Relaxed structures: Fm-3m Na2Te(111) on Pn-3m Cu2O(111)

4 cells of Na2Te(111) on 3 of Cu2O(111), with [1-10] along [1-21]; the film is strained by +1.7% and +1.7% in the plane and −0.9% along its normal. The learned potential PET-MAD placed the film on the substrate, for up to three pairs of terminations. DFT then relaxed up to 6 Å on each side of the interface, with the rest of the substrate held and the rest of the film rigid, and the same atoms of each slab alone.

The interface (108 Cu, 40 Na, 54 O and 20 Te atoms), relaxed in r2SCAN+rVV10:
222
Lattice="0 10.3853 0 -8.9939 -5.1927 0 0 0 53.76" pbc="T T F"
O -2.997 1.243 6.794
O -5.995 6.436 6.794
O 0.001 6.436 6.794
Cu -4.477 0.443 7.448
Cu -7.475 5.636 7.448
Cu -1.479 5.636 7.448
Cu -6.021 -2.27 7.46
Cu -7.505 0.474 7.465
Cu -1.509 0.474 7.465
Cu -3.023 2.923 7.46
Cu -4.507 5.667 7.465
Cu -0.025 8.116 7.46
Cu -8.928 -2.817 7.678
Cu -5.93 2.376 7.678
Cu -2.932 7.569 7.678
O -5.997 -0.485 7.951
O -2.999 4.707 7.951
O -0.001 9.9 7.951
O -3.014 -1.74 9.24
O -6.012 3.453 9.24
O -0.016 3.453 9.24
Cu -5.992 -0.223 9.79
Cu -3.006 -0.016 9.818
Cu -8.989 4.969 9.79
Cu -2.994 4.97 9.79
Cu -6.004 5.177 9.818
Cu -0.008 5.177 9.818
Cu -7.521 -2.576 9.912
Cu -4.494 -2.589 9.905
Cu -7.492 2.603 9.905
Cu -4.523 2.617 9.912
Cu -1.496 2.603 9.905
Cu -1.525 7.809 9.912
O -3.011 1.713 10.426
O -6.009 6.906 10.426
O -0.013 6.906 10.426
O -5.996 0 11.624
O 0 0 11.624
O -2.998 5.193 11.624
Cu -5.996 -3.462 12.236
Cu -7.495 -0.865 12.236
Cu -4.497 -0.865 12.236
Cu -1.499 -0.865 12.236
Cu -5.996 1.731 12.236
Cu -2.998 1.731 12.236
Cu 0 1.731 12.236
Cu -7.495 4.327 12.236
Cu -4.497 4.327 12.236
Cu -1.499 4.327 12.236
Cu -2.998 6.923 12.236
Cu 0 6.924 12.236
O -2.998 -1.731 12.848
O -5.996 3.462 12.848
O 0 3.462 12.848
O -5.996 -3.462 14.072
O -2.998 1.731 14.072
O 0 6.924 14.072
Cu -7.495 -4.327 14.684
Cu -5.996 -1.731 14.684
Cu -2.998 -1.731 14.684
Cu -7.495 0.865 14.684
Cu -4.497 0.865 14.684
Cu -1.499 0.865 14.684
Cu -5.996 3.462 14.684
Cu -2.998 3.462 14.684
Cu 0 3.462 14.684
Cu -4.497 6.058 14.684
Cu -1.499 6.058 14.684
Cu 0 8.654 14.684
O -5.996 0 15.296
O 0 0 15.296
O -2.998 5.193 15.296
O -2.998 -1.731 16.52
O -5.996 3.462 16.52
O 0 3.462 16.52
Cu -7.495 -2.596 17.132
Cu -4.497 -2.596 17.132
Cu -5.996 0 17.132
Cu -2.998 0 17.132
Cu 0 0 17.132
Cu -7.495 2.596 17.132
Cu -4.497 2.596 17.132
Cu -1.499 2.596 17.132
Cu -5.996 5.193 17.132
Cu -2.998 5.193 17.132
Cu 0 5.193 17.132
Cu -1.499 7.789 17.132
O -5.996 -3.462 17.744
O -2.998 1.731 17.744
O 0 6.924 17.744
O -5.996 0 18.967
O 0 0 18.967
O -2.998 5.193 18.967
Cu -5.996 -3.462 19.579
Cu -7.495 -0.865 19.579
Cu -4.497 -0.865 19.579
Cu -1.499 -0.865 19.579
Cu -5.996 1.731 19.579
Cu -2.998 1.731 19.579
Cu 0 1.731 19.579
Cu -7.495 4.327 19.579
Cu -4.497 4.327 19.579
Cu -1.499 4.327 19.579
Cu -2.998 6.923 19.579
Cu 0 6.924 19.579
O -2.998 -1.731 20.191
O -5.996 3.462 20.191
O 0 3.462 20.191
O -5.996 -3.462 21.415
O -2.998 1.731 21.415
O 0 6.923 21.415
Cu -7.495 -4.327 22.027
Cu -5.996 -1.731 22.027
Cu -2.998 -1.731 22.027
Cu -7.495 0.865 22.027
Cu -4.497 0.865 22.027
Cu -1.499 0.865 22.027
Cu -5.996 3.462 22.027
Cu -2.998 3.462 22.027
Cu 0 3.462 22.027
Cu -4.497 6.058 22.027
Cu -1.499 6.058 22.027
Cu 0 8.654 22.027
O 0 0 22.518
O -2.998 5.193 22.612
O -5.996 0 22.651
O 0 3.421 23.851
O -6.029 3.482 23.851
O -2.958 8.675 23.851
Cu -8.986 5.191 24.313
Cu -2.999 5.197 24.438
Cu -7.433 -2.61 24.473
Cu -4.482 -2.583 24.478
Cu -8.988 -0.015 24.477
Cu -5.994 -0.005 24.495
Cu -3.011 0.059 24.476
Cu -7.533 2.55 24.476
Cu -4.511 2.598 24.478
Cu -1.556 2.58 24.49
Cu -5.978 5.251 24.49
Cu -1.451 7.749 24.491
O -5.945 -3.427 25.256
O -8.985 1.672 25.26
O -3.049 1.755 25.26
O -8.976 5.192 26.108
O -3.001 5.202 26.271
O -5.993 -0.01 26.358
Cu -8.939 -3.448 26.543
Cu -1.521 -0.824 26.548
Cu -7.537 -1.022 26.605
Cu -4.338 -0.828 26.607
Cu -6.102 1.833 26.606
Cu -1.466 4.248 26.609
Cu -7.495 4.273 26.551
Cu -4.587 4.335 26.61
Cu -2.941 7.009 26.61
Cu -5.489 -3.107 27.126
Cu -8.924 1.113 27.128
Cu -3.556 1.985 27.13
O -0.022 3.357 27.298
O -6.07 3.517 27.309
O -2.886 8.703 27.308
Na -5.985 -0.008 28.831
Na -1.185 2.593 29.021
Na -6.13 4.916 29.027
Na -1.642 8.044 29.019
Te -8.983 0.401 29.634
Te -4.131 2.387 29.636
Te -4.838 7.574 29.631
Te -8.981 5.186 30.007
Na -2.984 5.185 30.595
Na -7.6 -2.594 30.787
Na -2.936 -0.116 30.784
Na -7.414 2.685 30.786
Na -8.987 0.064 32.836
Na -4.418 2.558 32.836
Na -4.542 7.74 32.835
Na -8.981 5.185 32.983
Te -7.481 -2.604 33.88
Te -2.984 -0.008 33.88
Te -7.481 2.589 33.88
Te -2.984 5.185 33.88
Na -5.983 -0.007 34.896
Na -1.486 2.589 34.896
Na -5.983 5.186 34.896
Na -1.486 7.782 34.896
Na -7.478 -2.605 36.997
Na -2.981 -0.009 36.997
Na -7.478 2.588 36.997
Na -2.981 5.184 36.997
Te -5.982 -0.008 38.012
Te -1.485 2.588 38.012
Te -5.982 5.185 38.012
Te -1.485 7.781 38.012
Na -8.981 -0.007 39.028
Na -4.484 2.589 39.028
Na -8.981 5.186 39.028
Na -4.484 7.782 39.028
Na -5.979 -0.008 41.129
Na -1.482 2.588 41.129
Na -5.979 5.184 41.129
Na -1.482 7.78 41.129
Te -8.98 -0.008 42.144
Te -4.483 2.589 42.144
Te -8.98 5.185 42.144
Te -4.483 7.781 42.144
Na -7.484 -2.606 43.163
Na -2.987 -0.01 43.163
Na -7.484 2.586 43.163
Na -2.987 5.183 43.163
Na -8.974 -0.006 45.242
Na -4.477 2.591 45.242
Na -8.974 5.187 45.242
Na -4.477 7.783 45.242
Te -7.479 -2.602 46.305
Te -2.982 -0.006 46.305
Te -7.479 2.59 46.305
Te -2.982 5.187 46.305
Na -5.982 -0.005 47.099
Na -1.485 2.592 47.099
Na -5.982 5.188 47.099
Na -1.485 7.784 47.099

The strained slab of Fm-3m Na2Te(111) alone (40 Na and 20 Te atoms), relaxed in r2SCAN+rVV10:
60
Lattice="0 10.3853 0 -8.9939 -5.1927 0 0 0 32" pbc="T T F"
Na -5.98 -0.006 6.912
Na -1.483 2.591 6.912
Na -5.98 5.187 6.912
Na -1.483 7.783 6.912
Te -8.975 -0.005 7.708
Te -4.478 2.591 7.708
Te -8.975 5.188 7.708
Te -4.478 7.784 7.708
Na -7.479 -2.604 8.769
Na -2.982 -0.008 8.769
Na -7.479 2.589 8.769
Na -2.982 5.185 8.769
Na -8.978 -0.007 10.85
Na -4.481 2.589 10.85
Na -8.978 5.185 10.85
Na -4.481 7.782 10.85
Te -7.479 -2.602 11.869
Te -2.982 -0.006 11.869
Te -7.479 2.591 11.869
Te -2.982 5.187 11.869
Na -5.98 -0.005 12.886
Na -1.483 2.591 12.886
Na -5.98 5.188 12.886
Na -1.483 7.784 12.886
Na -7.476 -2.603 14.986
Na -2.979 -0.006 14.986
Na -7.476 2.59 14.986
Na -2.979 5.186 14.986
Te -5.98 -0.006 16.001
Te -1.483 2.591 16.001
Te -5.98 5.187 16.001
Te -1.483 7.783 16.001
Na -8.978 -0.005 17.018
Na -4.481 2.591 17.018
Na -8.978 5.188 17.018
Na -4.481 7.784 17.018
Na -5.977 -0.006 19.118
Na -1.48 2.59 19.118
Na -5.977 5.186 19.118
Na -1.48 7.783 19.118
Te -8.978 -0.006 20.133
Te -4.481 2.591 20.133
Te -8.978 5.187 20.133
Te -4.481 7.783 20.133
Na -7.481 -2.604 21.152
Na -2.984 -0.008 21.152
Na -7.481 2.588 21.152
Na -2.984 5.185 21.152
Na -8.971 -0.003 23.231
Na -4.474 2.593 23.231
Na -8.971 5.189 23.231
Na -4.474 7.785 23.231
Te -7.476 -2.6 24.294
Te -2.979 -0.004 24.294
Te -7.476 2.592 24.294
Te -2.979 5.189 24.294
Na -5.979 -0.003 25.088
Na -1.482 2.594 25.088
Na -5.979 5.19 25.088
Na -1.482 7.786 25.088
